Relaxed point defects in MgCdGe2As4 (I-4)

Each is one defect in a periodic cell, named by the atoms that it adds and removes. Nearby atoms may have rearranged, and its site needn't be the most stable one. Unless it was free, the lattice is the bulk crystal's, which may come from another functional.

Cu in place of one Mg atom (As24Cd6CuGe12Mg5, charge +1, atomic moments summing to 1.2 μB), relaxed in r2SCAN+rVV10:
48
Lattice="2.9747 -8.9241 -5.571 2.9747 8.9241 -5.571 8.9241 -2.9747 5.571" pbc="T T T"
Cd 5.949 -2.948 -8.386
Ge 8.888 -0.011 -8.355
As 4.456 -4.61 -6.962
As 7.431 -1.342 -6.924
As 4.464 1.334 -6.934
Ge 5.926 -5.975 -5.569
Mg 8.906 -3.009 -5.562
Mg 2.994 2.989 -5.566
Cu 2.982 8.911 -5.562
Ge 5.934 -0.005 -5.536
Ge 11.912 -0.027 -5.535
Ge 5.94 5.972 -5.519
As 4.511 -7.565 -4.334
As 13.348 -4.341 -4.329
As 7.252 -4.472 -4.18
As 4.598 -1.528 -4.171
As 10.565 -1.538 -4.199
As 7.292 1.504 -4.196
As 4.628 4.435 -4.17
Cd 2.997 -5.984 -2.813
Cd 8.939 -5.957 -2.794
Ge 5.945 -2.982 -2.759
Ge 11.948 -2.975 -2.8
Cd 2.953 -0.012 -2.755
Cd 8.921 -0.011 -2.783
Ge 5.967 2.955 -2.755
Cd 8.97 5.934 -2.755
Ge 11.91 3.012 -2.724
As 7.444 -7.616 -1.391
As 4.449 -4.298 -1.368
As 10.461 -4.318 -1.399
As 7.436 -1.66 -1.355
As 4.482 1.626 -1.355
As 10.44 1.628 -1.376
As 7.443 4.293 -1.348
As 10.522 -10.376 -1.245
As 1.4 -1.534 -1.236
Mg 5.958 -5.958 -0.007
Mg 11.898 -5.965 -0.001
Ge 8.961 -2.983 0.002
Mg 5.98 0.006 0.017
Ge 8.974 2.967 0.024
As 10.263 -7.408 1.4
As 7.619 -4.494 1.359
As 4.332 -1.455 1.409
As 10.286 -1.468 1.373
As 7.629 1.453 1.403
Ge 8.943 -0.061 2.84

Cu in place of one Mg atom (As24Cd6CuGe12Mg5, charge +3), relaxed in r2SCAN+rVV10:
48
Lattice="2.9747 -8.9241 -5.571 2.9747 8.9241 -5.571 8.9241 -2.9747 5.571" pbc="T T T"
Cd 5.954 -2.959 -8.41
Ge 8.882 -0.01 -8.353
As 4.459 -4.587 -6.978
As 7.393 -1.328 -6.957
As 4.469 1.357 -6.961
Ge 5.931 -5.956 -5.57
Mg 8.895 -3.001 -5.602
Mg 3.002 3.002 -5.568
Ge 5.916 0.012 -5.533
Ge 11.886 0.004 -5.535
Ge 5.954 5.969 -5.488
As 4.491 -7.554 -4.378
As 13.355 -4.326 -4.354
As 7.246 -4.447 -4.195
As 4.591 -1.523 -4.183
As 10.546 -1.529 -4.239
As 7.289 1.513 -4.215
As 4.644 4.419 -4.163
Cd 2.987 -5.964 -2.839
Cd 8.942 -5.946 -2.835
Ge 11.939 -2.936 -2.812
Cd 2.945 -0.01 -2.77
Cd 8.91 -0.013 -2.807
Ge 5.94 -2.963 -2.749
Ge 5.979 2.936 -2.727
Ge 11.903 3.017 -2.695
As 7.443 -7.585 -1.431
As 4.43 -4.287 -1.388
As 10.446 -4.3 -1.445
As 7.445 -1.65 -1.365
As 4.462 1.62 -1.36
As 10.426 1.612 -1.395
As 7.461 4.29 -1.352
As 10.498 -10.379 -1.25
As 1.416 -1.531 -1.225
Mg 5.947 -5.946 -0.02
Mg 11.887 -5.931 -0.028
Ge 8.965 -2.972 0.001
Mg 5.989 0.011 0.007
Ge 8.987 2.951 0.034
As 7.64 -4.506 1.341
As 10.259 -7.382 1.375
As 10.291 -1.457 1.365
As 4.338 -1.437 1.408
As 7.636 1.443 1.398
Cd 5.994 -3.014 2.792
Ge 8.958 -0.072 2.862
Cu 8.923 -2.986 5.56

Cu in place of one Mg atom (As24Cd6CuGe12Mg5, atomic moments summing to 0.6 μB), relaxed in r2SCAN+rVV10:
48
Lattice="2.9747 -8.9241 -5.571 2.9747 8.9241 -5.571 8.9241 -2.9747 5.571" pbc="T T T"
Cd 5.95 -2.934 -8.394
As 4.45 -4.605 -6.975
As 4.441 1.334 -6.952
As 7.445 -1.329 -6.936
Ge 5.917 -5.972 -5.589
Mg 8.911 -2.997 -5.576
Ge 5.928 0.001 -5.57
Ge 11.903 -0.023 -5.576
Mg 2.99 2.984 -5.574
As 4.491 -7.544 -4.343
As 13.344 -4.346 -4.331
As 7.253 -4.469 -4.199
As 4.592 -1.511 -4.184
As 10.551 -1.516 -4.208
As 7.284 1.505 -4.21
As 4.621 4.447 -4.186
Ge 5.901 -8.921 -2.834
Cd 2.986 -5.976 -2.827
Cd 8.93 -5.95 -2.799
Ge 5.941 -2.98 -2.791
Ge 11.941 -2.976 -2.846
Cd 2.944 -0.013 -2.751
Cd 8.919 -0.002 -2.792
Ge 5.96 2.962 -2.785
As 7.421 -7.614 -1.409
As 4.46 -4.302 -1.381
As 10.462 -4.31 -1.408
As 7.422 -1.656 -1.368
As 4.483 1.636 -1.363
As 10.443 1.636 -1.383
As 7.432 4.291 -1.358
As 10.523 -10.361 -1.241
As 1.384 -1.545 -1.244
Mg 5.962 -5.952 -0.015
Mg 11.897 -5.96 -0.01
Ge 2.963 -2.954 0.01
Ge 8.951 -2.982 -0.018
Mg 5.97 0.005 0.01
Ge 8.972 2.973 0.004
As 10.251 -7.408 1.379
As 7.608 -4.478 1.366
As 4.323 -1.463 1.397
As 10.276 -1.469 1.37
As 7.621 1.462 1.393
Ge 8.942 -5.915 2.815
Cd 5.989 -2.973 2.819
Ge 8.932 -0.053 2.818
Cu 8.924 -2.99 5.55

Cu in place of one Mg atom (As24Cd6CuGe12Mg5, charge +2, atomic moments summing to 0.6 μB), relaxed in r2SCAN+rVV10:
48
Lattice="2.9747 -8.9241 -5.571 2.9747 8.9241 -5.571 8.9241 -2.9747 5.571" pbc="T T T"
Cd 5.956 -2.951 -8.391
Ge 8.894 -0.002 -8.334
As 4.468 -4.6 -6.962
As 7.419 -1.337 -6.931
As 4.472 1.338 -6.936
Ge 5.928 -5.971 -5.557
Mg 8.902 -3.007 -5.574
Mg 2.997 2.999 -5.568
Ge 5.926 -0.005 -5.522
Ge 11.907 -0.025 -5.526
Ge 5.95 5.969 -5.495
As 4.516 -7.576 -4.343
As 13.36 -4.329 -4.337
As 7.254 -4.465 -4.183
As 4.597 -1.536 -4.167
As 10.565 -1.548 -4.207
As 7.291 1.507 -4.202
As 4.638 4.425 -4.166
Cd 2.988 -5.985 -2.82
Cd 8.945 -5.956 -2.807
Ge 11.949 -2.967 -2.788
Cd 2.948 -0.012 -2.761
Cd 8.915 -0.016 -2.793
Ge 5.947 -2.98 -2.743
Ge 5.974 2.948 -2.732
Ge 11.912 3.009 -2.706
As 7.458 -7.603 -1.39
As 4.44 -4.3 -1.376
As 10.457 -4.318 -1.409
As 7.448 -1.659 -1.353
As 4.473 1.622 -1.355
As 10.43 1.623 -1.386
As 10.519 -10.383 -1.253
As 7.458 4.293 -1.346
As 1.412 -1.532 -1.231
Mg 5.955 -5.953 -0.007
Mg 11.897 -5.956 -0.007
Ge 8.965 -2.985 0.013
Cu 0.009 -0.009 0
Mg 5.989 0.011 0.016
Ge 8.984 2.965 0.04
As 10.267 -7.404 1.39
As 7.629 -4.506 1.357
As 10.29 -1.458 1.367
As 4.337 -1.441 1.413
As 7.642 1.445 1.403
Cd 6 -3.001 2.807
Ge 8.955 -0.061 2.86

Cu in place of one Mg atom (As48Cd12CuGe24Mg11, charge -1), relaxed in r2SCAN+rVV10:
96
Lattice="-8.9241 -8.9241 -5.571 -8.9241 8.9241 5.571 -5.9494 5.9494 -11.1421" pbc="T T T"
As -13.367 -1.62 -15.446
Cd -14.853 -0.031 -13.963
As -13.372 -4.303 -12.513
As -13.367 1.635 -12.523
As -19.356 1.686 -12.506
Ge -14.876 2.968 -11.152
Ge -14.876 -2.964 -11.148
Mg -11.879 0.022 -11.131
Ge -8.869 3.033 -11.134
Mg -17.864 5.946 -11.135
Cu -5.954 5.947 -11.139
As -7.469 4.596 -9.872
As -10.26 -4.504 -9.759
As -13.541 -1.457 -9.772
As -16.215 1.47 -9.777
As -10.219 1.506 -9.778
As -19.526 4.495 -9.762
As -13.548 4.484 -9.78
As -16.209 7.423 -9.772
As -10.234 7.413 -9.762
Cd -11.901 -2.977 -8.36
Ge -14.881 0.002 -8.358
Ge -8.925 0.011 -8.356
Cd -17.865 2.987 -8.368
Cd -11.89 2.981 -8.361
Cd -5.977 3.013 -8.391
Ge -8.874 5.933 -8.386
Ge -20.878 5.981 -8.383
Ge -14.877 5.952 -8.358
Cd -11.889 8.929 -8.369
Cd -17.856 8.936 -8.343
As -13.409 1.338 -6.952
As -7.452 1.341 -6.95
As -10.367 4.621 -6.955
As -19.379 7.281 -6.951
As -16.334 10.59 -6.952
As -16.331 -1.34 -6.936
As -10.392 -1.325 -6.94
As -16.344 4.619 -6.942
As -13.405 7.282 -6.949
As -7.465 7.294 -6.941
As -10.28 -7.411 -6.842
Mg -8.925 -2.988 -5.573
Ge -11.911 0.001 -5.569
Ge -5.948 0.006 -5.571
Mg -14.881 2.971 -5.566
Mg -8.923 2.974 -5.565
Mg -2.981 2.976 -5.576
Ge -17.871 5.942 -5.572
Ge -11.889 5.945 -5.584
Mg -14.882 8.931 -5.577
Mg -8.947 8.944 -5.59
Ge -11.964 11.96 -5.584
As -10.575 -4.449 -4.197
As -13.245 -1.5 -4.192
As -7.283 -1.507 -4.203
As -16.528 1.506 -4.202
As -10.579 1.51 -4.196
As -4.613 1.504 -4.191
As -13.228 4.444 -4.206
As -7.275 4.448 -4.196
As -16.532 7.456 -4.207
As -10.573 7.464 -4.207
As -13.242 10.401 -4.204
Ge -11.91 -2.976 -2.79
Ge -5.947 -2.976 -2.782
Cd -14.919 -0.022 -2.752
Cd -8.924 0.005 -2.78
Cd -2.94 0.024 -2.753
Ge -17.873 2.929 -2.752
Ge -11.91 2.975 -2.775
Ge -5.938 2.981 -2.781
Cd -14.887 5.944 -2.784
Cd -8.929 5.955 -2.786
Ge -11.907 8.933 -2.791
As -10.44 -1.644 -1.374
As -4.474 -1.644 -1.38
As -13.38 1.638 -1.37
As -7.411 1.653 -1.363
As -16.39 4.286 -1.382
As -10.44 4.312 -1.37
As -4.441 4.272 -1.368
As -13.368 7.591 -1.372
As -10.432 10.252 -1.377
Mg -5.932 0.002 0.002
Ge -14.936 2.916 0.012
Ge -2.918 2.916 -0.013
Ge -8.924 2.99 0.008
Mg -11.925 5.931 0.019
Mg -5.926 5.926 -0.008
Ge -8.929 8.915 0.002
As -13.589 4.444 1.367
As -7.596 4.505 1.383
As -10.267 7.409 1.365
Ge -8.905 6 2.815
As -7.577 7.411 4.297

One As vacancy (As23Cd6Ge12Mg6, atomic moments summing to 0.6 μB), loosely relaxed in r2SCAN+rVV10:
47
Lattice="2.9747 -8.9241 -5.571 2.9747 8.9241 -5.571 8.9241 -2.9747 5.571" pbc="T T T"
Cd 5.955 -3.027 -8.397
Cd 5.945 2.943 -8.384
As 7.44 -1.33 -7.017
As 4.444 -4.62 -6.946
As 4.482 1.32 -6.889
Ge 6.016 -5.961 -5.653
Mg 3.01 -2.924 -5.556
Mg 8.867 -2.931 -5.602
Ge 6.211 0.18 -5.476
Mg 8.548 2.742 -5.272
As 4.75 -1.473 -4.262
As 4.671 -7.455 -4.249
As 7.315 -4.475 -4.215
As 13.25 -4.441 -4.203
As 10.61 -1.558 -4.242
As 4.682 4.393 -4.219
Ge 6.198 2.894 -2.968
Cd 3.029 -0.043 -2.854
Ge 5.968 -8.948 -2.81
Ge 5.933 -3.044 -2.807
Cd 8.918 5.952 -2.764
Cd 8.861 -5.997 -2.719
Ge 11.936 -2.997 -2.729
Cd 9.082 -0.148 -2.671
As 4.567 1.664 -1.536
As 10.405 -10.216 -1.375
As 10.4 -4.316 -1.36
As 7.361 -1.656 -1.401
As 1.46 -1.611 -1.406
As 10.392 1.695 -1.389
As 7.377 4.338 -1.364
As 7.275 -7.559 -1.252
As 4.464 -4.369 -1.315
Mg 5.912 0.039 -0.055
Mg 11.894 -11.864 -0.013
Ge 8.907 -8.877 0.001
Ge 2.944 -2.963 -0.027
Ge 8.863 -2.994 -0.008
Mg 11.884 0.001 -0.02
Ge 8.87 3.026 0.018
As 7.481 -4.55 1.331
As 4.337 -1.471 1.339
As 10.268 -7.394 1.375
As 10.226 -1.497 1.366
As 7.556 1.469 1.377
Ge 8.911 -5.92 2.75
Ge 8.915 0.003 2.769

Ge in place of one Mg atom (As24Cd6Ge13Mg5), relaxed in r2SCAN+rVV10:
48
Lattice="2.9747 -8.9241 -5.571 2.9747 8.9241 -5.571 8.9241 -2.9747 5.571" pbc="T T T"
Cd 6.052 -2.955 -8.409
Ge 8.834 -0.029 -8.429
Cd 5.857 2.951 -8.429
As 4.465 -4.598 -7.031
As 7.459 -1.33 -6.907
As 4.429 1.351 -6.896
Ge 5.861 -6.013 -5.645
Mg 8.93 -3.011 -5.584
Ge 5.921 -0.023 -5.544
Mg 2.965 2.982 -5.503
Mg 8.938 2.97 -5.399
As 4.42 -7.577 -4.332
As 7.229 -4.495 -4.295
As 13.337 -4.352 -4.233
As 4.58 -1.552 -4.183
As 10.531 -1.467 -4.234
As 4.695 4.401 -4.193
As 7.268 1.453 -4.137
Cd 8.913 -5.915 -2.844
Ge 5.966 -3.039 -2.819
Ge 11.928 -2.893 -2.837
Cd 2.948 -0.04 -2.752
Cd 8.935 -0.026 -2.716
Ge 5.959 2.936 -2.745
As 7.237 -7.442 -1.48
As 4.595 -4.497 -1.433
As 10.459 -4.291 -1.441
As 7.402 -1.698 -1.355
As 10.476 1.655 -1.351
As 7.456 4.307 -1.38
As 4.475 1.604 -1.35
As 10.362 -10.072 -1.208
As 1.627 -1.748 -1.204
Ge 8.732 -8.725 -0.05
Mg 11.893 -5.965 -0.059
Ge 3.171 -3.148 -0.01
Ge 8.945 -3.003 -0.002
Mg 5.964 -0.016 0.018
Ge 8.978 3.006 -0.014
As 10.2 -7.352 1.352
As 4.345 -1.494 1.405
As 10.245 -1.486 1.405
As 7.618 1.498 1.353
As 7.629 -4.441 1.459
Ge 8.893 0 2.785
Ge 8.991 -5.899 2.855
Cd 6.037 -2.88 2.89
Ge 8.87 -3.042 5.229

Ge in place of one Mg atom (As24Cd6Ge13Mg5, charge -2), loosely relaxed in r2SCAN+rVV10:
48
Lattice="2.9747 -8.9241 -5.571 2.9747 8.9241 -5.571 8.9241 -2.9747 5.571" pbc="T T T"
Ge 8.654 0.006 -8.593
Cd 6.076 -3.112 -8.318
As 7.438 -1.322 -6.966
As 4.533 -4.656 -6.852
As 4.467 1.365 -6.927
Mg 9.121 -2.815 -5.735
Mg 3.038 -2.962 -5.572
Ge 5.926 -0.031 -5.548
Mg 2.954 2.932 -5.513
Mg 8.921 2.954 -5.533
Ge 6.019 -5.936 -5.282
As 4.24 -7.748 -4.635
As 7.503 -4.143 -4.338
As 10.605 -1.39 -4.245
As 7.328 1.433 -4.179
As 4.712 4.351 -4.249
As 13.129 -4.616 -4.059
As 4.593 -1.481 -4.086
Cd 2.94 -6.083 -3.046
Cd 8.904 -5.8 -2.861
Ge 6.078 -2.965 -2.82
Ge 11.905 -2.901 -2.806
Ge 5.98 2.896 -2.774
Cd 8.936 -0.056 -2.707
Ge 11.901 3.002 -2.724
Cd 2.968 0.037 -2.563
As 7.171 -7.448 -1.648
As 4.602 -4.496 -1.573
As 7.467 4.272 -1.416
As 10.472 -4.263 -1.348
As 7.409 -1.639 -1.251
As 10.436 1.633 -1.301
As 10.375 -10.194 -1.19
As 1.477 -1.712 -1.194
As 4.521 1.722 -1.25
Ge 8.773 -8.681 -0.155
Ge 3.115 -3.147 -0.128
Ge 11.532 5.593 -0.123
Ge 8.945 -2.987 0.066
Mg 5.882 -0.02 0.078
Ge 8.817 2.874 0.051
As 10.198 -7.33 1.337
As 7.572 -4.474 1.417
As 4.233 -1.53 1.374
As 10.27 -1.496 1.479
As 7.534 1.38 1.495
Cd 6.004 -2.886 2.829
Ge 8.958 -0.03 2.928

Ge in place of one Mg atom (As24Cd6Ge13Mg5, charge -1, atomic moments summing to 0.5 μB), loosely relaxed in r2SCAN+rVV10:
48
Lattice="2.9747 -8.9241 -5.571 2.9747 8.9241 -5.571 8.9241 -2.9747 5.571" pbc="T T T"
Cd 6.07 -2.906 -8.485
Ge 8.847 -0.03 -8.451
As 4.452 -4.524 -7.097
As 7.469 -1.344 -6.904
As 4.457 1.357 -6.897
Ge 5.827 -5.942 -5.659
Mg 8.948 -2.981 -5.563
Ge 5.937 -0.03 -5.542
Mg 2.963 2.962 -5.501
Mg 8.955 2.958 -5.394
As 4.431 -7.62 -4.444
As 7.251 -4.47 -4.29
As 13.35 -4.313 -4.304
As 4.582 -1.538 -4.165
As 10.568 -1.45 -4.226
As 4.707 4.376 -4.203
As 7.278 1.448 -4.125
Cd 2.959 -6.043 -2.904
Cd 8.895 -5.908 -2.798
Ge 5.978 -3.035 -2.817
Ge 11.954 -2.898 -2.838
Cd 2.92 -0.042 -2.727
Cd 8.942 -0.047 -2.71
Ge 5.948 2.915 -2.731
Cd 8.973 6.004 -2.649
As 4.627 -4.53 -1.458
As 7.261 -7.475 -1.439
As 10.459 -4.268 -1.428
As 7.395 -1.688 -1.336
As 4.44 1.62 -1.336
As 10.474 1.645 -1.343
As 7.43 4.281 -1.347
As 10.307 -10.042 -1.25
As 1.614 -1.738 -1.157
Mg 11.899 -5.941 -0.06
Ge 8.772 -8.68 0.016
Ge 3.184 -3.184 -0.039
Ge 8.925 -3.011 0.019
Mg 5.91 -0.032 0.024
Ge 8.964 2.983 0.008
As 10.268 -7.34 1.41
As 4.344 -1.559 1.4
As 10.224 -1.482 1.417
As 7.561 1.489 1.353
As 7.623 -4.457 1.491
Ge 8.869 0.028 2.778
Ge 9.01 -5.9 2.884
Ge 8.797 -3.013 5.135

Ge in place of one Mg atom (As48Cd12Ge25Mg11, charge +1, atomic moments summing to 0.6 μB), relaxed in r2SCAN+rVV10:
96
Lattice="-8.9241 -8.9241 -5.571 -8.9241 8.9241 5.571 -5.9494 5.9494 -11.1421" pbc="T T T"
As -13.314 -1.535 -15.35
Cd -14.927 0.042 -13.92
As -13.363 -4.312 -12.486
As -19.301 1.644 -12.534
As -13.359 1.642 -12.52
Ge -14.874 2.977 -11.155
Ge -8.888 3.007 -11.205
Ge -14.865 -2.96 -11.128
Mg -17.849 0.015 -11.124
Mg -11.867 0.038 -11.134
Ge -20.789 2.945 -11.113
Mg -17.833 5.96 -11.132
As -10.267 -4.486 -9.77
As -13.531 -1.437 -9.782
As -16.199 1.48 -9.776
As -10.198 1.532 -9.779
As -19.49 4.492 -9.772
As -13.545 4.485 -9.789
As -7.51 4.522 -9.786
As -16.191 7.429 -9.77
As -10.256 7.425 -9.788
Cd -11.89 -2.944 -8.366
Ge -14.868 0.016 -8.362
Ge -8.907 0.02 -8.368
Cd -17.836 2.982 -8.353
Cd -11.897 2.99 -8.376
Ge -20.848 5.917 -8.358
Ge -14.867 5.951 -8.364
Ge -8.891 6.009 -8.369
Cd -17.851 8.918 -8.365
Cd -11.908 8.926 -8.36
Cd -5.889 2.956 -8.345
As -10.417 -7.265 -6.952
As -16.335 -1.318 -6.954
As -10.383 -1.301 -6.953
As -13.399 1.347 -6.958
As -7.449 1.347 -6.952
As -10.358 4.628 -6.986
As -19.383 7.287 -6.965
As -13.396 7.273 -6.953
As -16.321 10.57 -6.968
As -16.337 4.629 -6.945
As -7.448 7.304 -6.923
Ge -11.927 -5.902 -5.555
Mg -14.876 -2.959 -5.588
Mg -8.915 -2.953 -5.595
Ge -11.898 0.02 -5.578
Ge -5.943 0.012 -5.577
Mg -14.866 2.983 -5.581
Mg -8.921 2.985 -5.582
Ge -17.864 5.948 -5.587
Ge -11.874 5.95 -5.594
Mg -14.868 8.91 -5.585
As -10.574 -4.4 -4.216
As -13.231 -1.502 -4.216
As -7.284 -1.489 -4.209
As -16.523 1.504 -4.224
As -10.566 1.521 -4.205
As -4.625 1.523 -4.195
As -13.211 4.447 -4.222
As -7.284 4.454 -4.204
As -16.533 7.462 -4.221
As -10.56 7.455 -4.209
As -13.219 10.364 -4.207
Ge -5.967 -2.978 -2.808
Ge -11.897 -2.944 -2.785
Cd -14.859 0.031 -2.818
Cd -8.921 0.021 -2.785
Cd -2.985 -0.013 -2.814
Ge -17.828 2.979 -2.811
Ge -11.889 2.993 -2.791
Ge -5.958 2.991 -2.787
Cd -14.86 5.965 -2.825
Cd -8.925 5.955 -2.781
Ge -11.891 8.902 -2.783
As -10.427 -1.628 -1.375
As -4.491 -1.642 -1.4
As -13.35 1.637 -1.381
As -7.408 1.66 -1.367
As -16.381 4.316 -1.405
As -10.434 4.318 -1.366
As -4.484 4.33 -1.4
As -13.368 7.588 -1.367
As -10.437 10.259 -1.39
Ge -17.844 0.007 -0.079
Ge -14.906 2.946 -0.061
Mg -5.951 -0.002 -0.011
Ge -8.921 2.989 -0.002
Mg -11.935 5.916 0.013
Ge -8.931 8.927 -0.025
Mg -11.89 11.883 0.008
As -10.266 7.417 1.344
As -13.599 4.424 1.37
As -7.585 4.507 1.368
Ge -8.936 5.971 2.767
As -7.421 7.284 4.198

One Mg vacancy (As24Cd6Ge12Mg5), loosely relaxed in r2SCAN+rVV10:
47
Lattice="2.9747 -8.9241 -5.571 2.9747 8.9241 -5.571 8.9241 -2.9747 5.571" pbc="T T T"
Cd 5.898 -2.855 -8.517
As 4.493 -4.566 -7.02
As 7.402 -1.322 -6.966
As 4.467 1.358 -6.969
Ge 5.908 -5.964 -5.563
Mg 2.994 -3.003 -5.569
Mg 8.913 -2.98 -5.614
Ge 5.955 5.948 -5.554
Ge 5.904 0.001 -5.543
Ge 11.886 -0.005 -5.538
As 4.488 -7.69 -4.551
As 13.38 -4.17 -4.516
As 7.259 -4.433 -4.217
As 10.556 -1.535 -4.195
As 7.278 1.509 -4.212
As 4.629 4.433 -4.2
As 4.57 -1.502 -4.142
Cd 3.043 -6.082 -2.961
Ge 5.874 -8.872 -2.815
Cd 8.933 -5.93 -2.8
Ge 5.94 -2.983 -2.762
Ge 11.964 -3.017 -2.808
Cd 8.886 -0.012 -2.777
Ge 5.959 2.964 -2.753
Cd 2.85 -0.066 -2.659
Ge 11.937 3.01 -2.693
As 7.42 -7.583 -1.403
As 4.438 -4.352 -1.437
As 10.459 -4.318 -1.379
As 4.461 1.641 -1.375
As 10.415 1.628 -1.391
As 7.458 4.299 -1.371
As 7.422 -1.665 -1.337
As 10.546 -10.34 -1.158
As 1.312 -1.54 -1.099
Mg 5.946 -5.932 -0.001
Ge 8.952 -2.991 0.03
Mg 5.951 0.019 0.023
Mg 11.896 0.003 -0.004
Ge 9 3 0.055
As 10.254 -7.401 1.395
As 7.606 -4.503 1.384
As 4.32 -1.464 1.42
As 10.269 -1.458 1.395
As 7.62 1.475 1.387
Cd 6.056 -2.935 2.869
Ge 8.908 -0.041 2.872

One Mg vacancy (As24Cd6Ge12Mg5, charge +2), loosely relaxed in r2SCAN+rVV10:
47
Lattice="2.9747 -8.9241 -5.571 2.9747 8.9241 -5.571 8.9241 -2.9747 5.571" pbc="T T T"
As 5.973 -0.039 -10.937
Cd 5.979 -3.055 -8.411
Ge 8.911 -0.043 -8.372
Cd 5.879 2.968 -8.296
As 4.37 -4.581 -7.011
As 7.363 -1.341 -7.024
As 4.393 1.237 -6.984
Ge 5.942 -5.895 -5.697
Mg 8.831 -2.995 -5.603
Ge 5.924 -0.011 -5.556
Ge 11.9 -0.037 -5.467
Ge 5.928 6.01 -5.511
As 4.585 -7.401 -4.242
As 7.236 -4.518 -4.174
As 4.602 -1.551 -4.221
As 10.541 -1.575 -4.173
As 7.305 1.507 -4.23
As 4.642 4.389 -4.248
Cd 8.929 -6.087 -2.861
Cd 3.053 0.075 -2.871
Ge 11.843 -3.069 -2.8
Ge 5.934 -2.99 -2.804
Cd 8.944 0.085 -2.717
Ge 6.029 2.985 -2.731
Ge 11.817 3.051 -2.735
Cd 8.91 5.859 -2.734
As 7.432 -7.656 -1.367
As 10.368 -4.396 -1.421
As 4.411 -4.244 -1.378
As 7.423 -1.646 -1.415
As 1.469 -1.452 -1.358
As 4.5 1.661 -1.387
As 10.528 -10.391 -1.287
As 10.396 1.779 -1.274
As 7.457 4.297 -1.237
Mg 5.933 -5.938 -0.059
Mg 11.878 0.038 -0.106
Mg 11.837 -5.958 0.004
Ge 8.917 -2.965 -0.047
Mg 5.949 0 -0.025
Ge 9.063 3.181 0.351
As 7.572 -4.463 1.324
As 10.303 -1.489 1.289
As 7.645 1.388 1.333
As 4.356 -1.469 1.418
As 10.229 -7.382 1.458
Ge 8.968 -0.08 2.744

One Mg vacancy (As24Cd6Ge12Mg5, charge +1, atomic moments summing to 0.6 μB), loosely relaxed in r2SCAN+rVV10:
47
Lattice="2.9747 -8.9241 -5.571 2.9747 8.9241 -5.571 8.9241 -2.9747 5.571" pbc="T T T"
As 5.972 -0.044 -10.947
Cd 5.975 -3.018 -8.392
Ge 8.905 -0.038 -8.367
Cd 5.85 2.965 -8.274
As 4.365 -4.578 -7.014
As 7.369 -1.321 -6.989
As 4.366 1.257 -6.966
Ge 5.937 -5.89 -5.693
Mg 8.855 -2.96 -5.555
Ge 5.914 0.046 -5.563
Ge 11.871 -0.051 -5.454
Ge 5.932 6.006 -5.519
As 4.572 -7.396 -4.237
As 7.236 -4.515 -4.166
As 4.605 -1.539 -4.244
As 7.305 1.515 -4.196
As 4.621 4.413 -4.243
As 10.593 -1.601 -4.126
Ge 12.032 -3.217 -2.921
Cd 3.04 0.069 -2.886
Cd 8.957 -6.053 -2.821
Ge 5.926 -2.979 -2.81
Cd 8.954 0.03 -2.747
Ge 6.012 3.006 -2.737
Ge 11.811 3.018 -2.746
Cd 8.884 5.848 -2.699
As 7.433 -7.644 -1.368
As 4.416 -4.253 -1.383
As 10.398 -4.339 -1.444
As 7.4 -1.643 -1.402
As 1.467 -1.474 -1.372
As 4.486 1.663 -1.397
As 10.52 -10.382 -1.279
As 10.388 1.733 -1.302
As 7.418 4.285 -1.206
Ge 8.916 -2.987 -0.063
Mg 11.878 0.025 -0.102
Mg 5.934 -5.938 -0.037
Mg 11.817 -5.934 -0.025
Mg 5.947 0.016 -0.02
Ge 9.092 3.164 0.307
As 7.563 -4.455 1.347
As 10.283 -1.489 1.283
As 7.639 1.403 1.343
As 10.233 -7.382 1.429
As 4.356 -1.465 1.418
Ge 8.959 -0.084 2.738

One Cd vacancy (As24Cd5Ge12Mg6), loosely relaxed in r2SCAN+rVV10:
47
Lattice="2.9747 -8.9241 -5.571 2.9747 8.9241 -5.571 8.9241 -2.9747 5.571" pbc="T T T"
Ge 8.696 0.01 -8.505
Cd 5.949 -2.814 -8.38
As 4.486 -4.581 -7.084
As 4.468 1.444 -6.936
As 7.529 -1.393 -6.832
Ge 5.61 -6.234 -5.655
Ge 11.887 -0.114 -5.598
Ge 6.022 -0.007 -5.579
Mg 8.84 -3.156 -5.47
Mg 2.942 3.044 -5.481
Ge 5.946 5.913 -5.539
Mg 3.679 -8.307 -5.106
As 7.063 -4.688 -4.299
As 13.415 -4.208 -4.338
As 4.552 -1.484 -4.263
As 10.503 -1.547 -4.184
As 7.305 1.529 -4.192
As 4.612 4.465 -4.13
Ge 5.885 -3.074 -2.956
As 2.888 -6.004 -2.927
Ge 11.953 -2.958 -2.856
Cd 8.917 -5.92 -2.848
Cd 2.957 -0.005 -2.773
Cd 8.86 -0.034 -2.757
Ge 5.959 2.977 -2.758
Ge 11.914 3.047 -2.65
As 7.467 -7.717 -1.525
As 4.352 -4.455 -1.498
As 10.477 -4.298 -1.394
As 7.304 -1.773 -1.395
As 10.418 1.648 -1.356
As 4.463 1.651 -1.38
As 7.462 4.334 -1.362
As 10.647 -10.313 -1.221
As 1.475 -1.526 -1.181
Mg 6.023 -6.092 -0.114
Mg 11.938 -6.019 -0.083
Ge 8.924 -2.999 -0.034
Mg 5.899 -0.019 -0.031
Ge 9.008 3.058 0.02
As 7.617 -4.55 1.333
As 7.594 1.511 1.289
As 4.332 -1.516 1.418
As 10.219 -1.478 1.367
As 10.265 -7.44 1.461
Ge 8.887 0.055 2.757
Cd 6.076 -2.951 2.854
